Relaxed surfaces of WMg3N4 (Pm)

Miller indices refer to the conventional cell with roughly a = 5.7 Å, b = 6.7 Å, c = 16.2 Å, beta = 96.8°. A slab's termination, or an adsorbate's site, needn't be the most stable one. Unless it was free, the lattice is the bulk crystal's, which may come from another functional.

A (010) slab (36 Mg, 48 N and 12 W atoms), relaxed in r2SCAN+rVV10 with the first 36 atoms held:
96
Lattice="5.7306 0 0 2.0836 16.0893 0 0 0 28.1073" pbc="T T F"
N 3.989 0.586 12.383
Mg 3.853 2.671 12.383
N 5.773 3.493 12.383
W 5.773 5.358 12.383
N 1.812 5.958 12.383
Mg 1.994 8.053 12.383
N 3.93 8.868 12.383
W 3.946 10.739 12.383
N 5.717 11.336 12.383
Mg 5.892 13.437 12.383
N 2.103 14.213 12.383
W 2.104 16.066 12.383
N 0.9 0.573 13.926
N 4.888 5.969 13.912
N 3.069 11.365 13.91
Mg 2.89 0.023 14.046
Mg 2.902 5.346 14.047
Mg 0.94 2.653 14.053
Mg 4.857 8.05 14.053
Mg 6.814 10.745 14.05
Mg 3.042 13.45 14.061
N 2.926 3.252 14.177
N 6.844 8.664 14.196
N 5.026 14.045 14.188
Mg 5.718 0.013 15.721
N 3.798 0.809 15.721
W 3.809 2.658 15.721
N 5.583 3.249 15.721
Mg 5.77 5.353 15.721
N 1.978 6.164 15.721
W 1.992 8.037 15.721
N 3.76 8.642 15.721
Mg 3.944 10.742 15.721
N 5.881 11.561 15.721
W 5.897 13.428 15.721
N 1.936 14.018 15.721
N 3.106 2.622 7.512
N 1.374 8.573 7.457
Mg 3.19 0.521 7.556
Mg 5.58 9.627 8.035
Mg 1.859 4.079 8.066
N 4.512 14.88 8.116
N 5.396 11.569 8.828
N 5.798 3.578 8.944
N 2.02 6.009 8.919
W 2.156 7.964 8.911
W 4.151 2.62 9.039
N 3.91 8.757 8.956
W 5.534 13.536 9.037
Mg 2.529 15.642 9.053
N 4.457 0.825 9.181
Mg 5.763 5.595 9.246
Mg 3.574 10.783 9.204
N 7.313 13.866 9.194
N 1.152 8.675 10.394
N 3.037 3.237 10.476
Mg 6.631 10.807 10.613
Mg 5.125 16.038 10.647
Mg 1.033 2.61 10.665
Mg 2.908 5.33 10.698
Mg 4.882 8.133 10.694
Mg 2.894 13.372 10.741
N 4.881 13.927 10.723
N 1.034 0.523 10.883
N 4.832 6.067 10.928
N 2.887 11.341 10.956
N 6.751 8.653 17.161
Mg 6.926 10.698 17.231
N 4.926 14.025 17.222
Mg 1.064 2.694 17.285
N 3.029 3.338 17.271
Mg 4.859 16.084 17.426
Mg 2.994 5.45 17.456
Mg 4.772 8.119 17.497
N 3.106 11.307 17.501
Mg 2.941 13.376 17.458
N 0.77 0.622 17.653
N 5.012 5.96 17.693
Mg 4.338 2.817 18.82
N 5.761 10.963 18.773
Mg 1.774 8.301 18.956
Mg 5.639 13.057 18.978
N 7.335 14.184 18.969
N 0.547 3.38 19.14
W 4.007 10.837 19.103
W 7.458 16.024 19.067
N 3.701 0.901 19.159
W 6.099 5.327 19.172
N 2.039 6.249 19.153
N 3.667 8.906 19.369
Mg 1.767 1.605 19.81
Mg 3.747 6.945 20.104
N 3.873 12.4 20.144
N 0.687 0.064 20.557
N 5.227 5.79 20.634
Mg 2.923 14.049 20.568

A (010) slab (54 Mg, 72 N and 18 W atoms), relaxed in r2SCAN+rVV10 with the first 60 atoms held:
144
Lattice="5.7306 0 0 2.0836 16.0893 0 0 0 34.7835" pbc="T T F"
N 0.9 0.573 13.926
N 4.888 5.969 13.912
N 3.069 11.365 13.91
Mg 2.89 0.023 14.046
Mg 2.902 5.346 14.047
Mg 0.94 2.653 14.053
Mg 4.857 8.05 14.053
Mg 6.814 10.745 14.05
Mg 3.042 13.45 14.061
N 2.926 3.252 14.177
N 6.844 8.664 14.196
N 5.026 14.045 14.188
Mg 5.718 0.013 15.721
N 3.798 0.809 15.721
W 3.809 2.658 15.721
N 5.583 3.249 15.721
Mg 5.77 5.353 15.721
N 1.978 6.164 15.721
W 1.992 8.037 15.721
N 3.76 8.642 15.721
Mg 3.944 10.742 15.721
N 5.881 11.561 15.721
W 5.897 13.428 15.721
N 1.936 14.018 15.721
N 6.844 8.664 17.246
N 2.926 3.252 17.264
N 5.026 14.045 17.254
Mg 2.89 0.023 17.396
Mg 0.94 2.653 17.389
Mg 2.902 5.346 17.395
Mg 4.857 8.05 17.389
Mg 6.814 10.745 17.391
Mg 3.042 13.45 17.381
N 0.9 0.573 17.516
N 4.888 5.969 17.53
N 3.069 11.365 17.531
N 3.989 0.586 19.059
Mg 3.853 2.671 19.059
N 5.773 3.493 19.059
W 5.773 5.358 19.059
N 1.812 5.958 19.059
Mg 1.994 8.053 19.059
N 3.93 8.868 19.059
W 3.946 10.739 19.059
N 5.717 11.336 19.059
Mg 5.892 13.437 19.059
N 2.103 14.213 19.059
W 2.104 16.066 19.059
N 0.9 0.573 20.602
N 4.888 5.969 20.588
N 3.069 11.365 20.587
Mg 2.89 0.023 20.722
Mg 0.94 2.653 20.729
Mg 2.902 5.346 20.723
Mg 4.857 8.05 20.729
Mg 6.814 10.745 20.727
Mg 3.042 13.45 20.737
N 2.926 3.252 20.854
N 6.844 8.664 20.872
N 5.026 14.045 20.864
N 1.334 8.56 7.43
N 3.13 2.61 7.493
Mg 3.213 0.507 7.556
Mg 1.886 4.077 8.049
Mg 5.549 9.617 8.043
N 4.517 14.876 8.134
N 5.368 11.564 8.835
N 5.828 3.567 8.918
N 2.024 6.011 8.908
W 2.123 7.966 8.887
N 3.866 8.773 8.949
W 4.182 2.612 9.014
Mg 2.569 15.618 9.04
W 5.525 13.526 9.058
N 4.499 0.818 9.163
Mg 3.532 10.799 9.205
N 7.304 13.862 9.213
Mg 5.778 5.572 9.259
N 3.066 3.238 10.444
N 6.829 8.685 10.356
Mg 1.07 2.593 10.635
Mg 6.567 10.814 10.597
Mg 5.187 16.021 10.639
Mg 2.914 5.328 10.689
Mg 4.838 8.127 10.682
N 4.876 13.904 10.749
Mg 2.868 13.374 10.778
N 1.104 0.496 10.859
N 4.833 6.068 10.929
N 2.816 11.338 10.958
Mg 3.888 2.661 12.334
N 5.818 3.498 12.322
Mg 1.946 8.088 12.288
N 4.064 0.601 12.361
W 5.777 5.366 12.389
N 1.809 5.978 12.353
N 3.888 8.853 12.383
W 3.869 10.72 12.383
N 5.643 11.301 12.373
Mg 5.871 13.396 12.43
N 2.055 14.209 12.437
W 2.172 16.055 12.361
N 5.883 11.583 22.341
W 3.851 2.673 22.377
N 5.632 3.25 22.393
N 2.012 6.13 22.418
W 1.999 8.004 22.37
N 3.765 8.623 22.432
Mg 3.981 10.733 22.397
W 5.849 13.441 22.413
N 1.887 14.039 22.425
Mg 5.684 0.021 22.451
N 3.738 0.821 22.463
Mg 5.782 5.396 22.479
N 6.759 8.632 23.811
N 3.077 3.363 23.924
Mg 6.919 10.687 23.863
N 4.873 14.023 23.916
Mg 1.112 2.703 23.962
Mg 2.9 13.367 24.148
Mg 4.831 16.08 24.14
Mg 3.017 5.451 24.151
Mg 4.782 8.123 24.191
N 3.092 11.299 24.16
N 0.751 0.637 24.362
N 5.026 5.973 24.411
N 5.75 10.968 25.404
Mg 4.363 2.808 25.475
Mg 1.801 8.288 25.603
Mg 5.62 13.057 25.654
N 7.311 14.188 25.662
N 0.572 3.381 25.823
N 2.06 6.247 25.848
W 4.001 10.833 25.757
W 7.443 16.029 25.771
N 3.69 0.911 25.861
W 6.12 5.327 25.878
N 3.682 8.903 26.039
Mg 1.761 1.612 26.518
Mg 3.77 6.944 26.792
N 3.864 12.39 26.808
Mg 2.913 14.039 27.249
N 0.68 0.058 27.256
N 5.249 5.789 27.341
